Relaxed structures: Sn(100) on Sr2TiO4(001) (K2NiF4 structure)

The metal film is strained to fit the substrate, and the learned potential PET-MAD placed it. DFT then relaxed the substrate's upper half and the film's two nearest planes, with the rest of the film rigid.

The substrate's slab alone (40 O, 20 Sr and 10 Ti atoms), relaxed in r2SCAN+rVV10:
70
Lattice="3.875 7.7499 0 -7.7499 3.875 0 0 0 33.2663" pbc="T T F"
O 0.001 0.003 5.5
O -3.874 3.878 5.5
O 0.001 3.878 5.5
O -3.874 7.753 5.5
O 0.001 7.753 5.5
Sr -1.941 1.934 5.659
Sr -5.816 5.809 5.659
Sr -1.941 5.809 5.659
Sr 1.934 5.809 5.659
Sr -1.941 9.684 5.659
Ti -3.876 3.873 7.447
Ti -0.001 3.873 7.447
Ti -3.876 7.748 7.447
Ti -0.001 7.748 7.447
Ti 3.874 7.748 7.447
O -0.004 1.936 7.457
O -5.814 3.872 7.456
O -1.939 3.872 7.456
O 1.936 3.872 7.456
O -3.879 5.811 7.457
O -0.004 5.811 7.457
O -1.939 7.747 7.456
O 1.936 7.747 7.456
O -3.879 9.686 7.457
O -0.004 9.686 7.457
Sr -1.937 1.938 9.307
Sr -5.812 5.812 9.307
Sr -1.938 5.812 9.307
Sr 1.938 5.813 9.307
Sr -1.937 9.687 9.307
O 0 0 9.466
O -3.875 3.875 9.466
O 0 3.875 9.466
O -3.875 7.75 9.466
O 0 7.75 9.466
O -1.938 1.938 11.768
O -5.812 5.813 11.768
O -1.938 5.813 11.768
O 1.937 5.813 11.768
O -1.938 9.688 11.768
Sr 0 0 11.917
Sr -3.875 3.875 11.917
Sr 0 3.875 11.917
Sr -3.875 7.75 11.917
Sr 0 7.75 11.917
O -3.875 1.938 13.768
Ti -1.937 1.937 13.778
O 0 1.938 13.768
O -5.813 3.876 13.768
O -1.938 3.876 13.768
O 1.937 3.875 13.768
Ti -5.812 5.812 13.778
O -3.875 5.813 13.768
Ti -1.937 5.812 13.778
O 0 5.813 13.768
Ti 1.938 5.812 13.778
O -1.938 7.75 13.768
O 1.937 7.75 13.768
O -3.875 9.688 13.768
Ti -1.937 9.687 13.778
Sr 0 -0.001 15.554
Sr -3.875 3.874 15.554
Sr 0 3.874 15.554
Sr -3.875 7.749 15.554
Sr 0 7.749 15.554
O -1.938 1.939 15.723
O -5.813 5.814 15.723
O -1.938 5.814 15.723
O 1.937 5.814 15.723
O -1.938 9.689 15.723

The strained film alone (32 Sn atoms), relaxed in r2SCAN+rVV10:
32
Lattice="3.875 7.7499 0 -7.7499 3.875 0 0 0 33.2663" pbc="T T F"
Sn -2.257 1.419 18.026
Sn 0.649 2.388 18.026
Sn -6.148 3.351 18.024
Sn -3.242 4.32 18.024
Sn -0.336 5.289 18.024
Sn 2.571 6.257 18.024
Sn -4.194 7.231 18.026
Sn -1.288 8.2 18.026
Sn -0.68 1.946 20.779
Sn -4.823 3.794 20.777
Sn -1.916 4.763 20.777
Sn 0.99 5.732 20.777
Sn -5.524 6.79 20.779
Sn -2.617 7.758 20.779
Sn 0.289 8.727 20.779
Sn -3.854 10.575 20.777
Sn 0.279 2.263 23.703
Sn -5.775 3.474 23.703
Sn -2.869 4.443 23.703
Sn 0.037 5.412 23.703
Sn 2.944 6.38 23.703
Sn -4.564 7.107 23.703
Sn -1.658 8.076 23.703
Sn 1.248 9.044 23.703
Sn -0.447 2.021 26.636
Sn -5.049 3.716 26.636
Sn -2.142 4.685 26.636
Sn 0.764 5.654 26.636
Sn -5.291 6.865 26.636
Sn -2.385 7.833 26.636
Sn 0.522 8.802 26.636
Sn -4.08 10.498 26.636
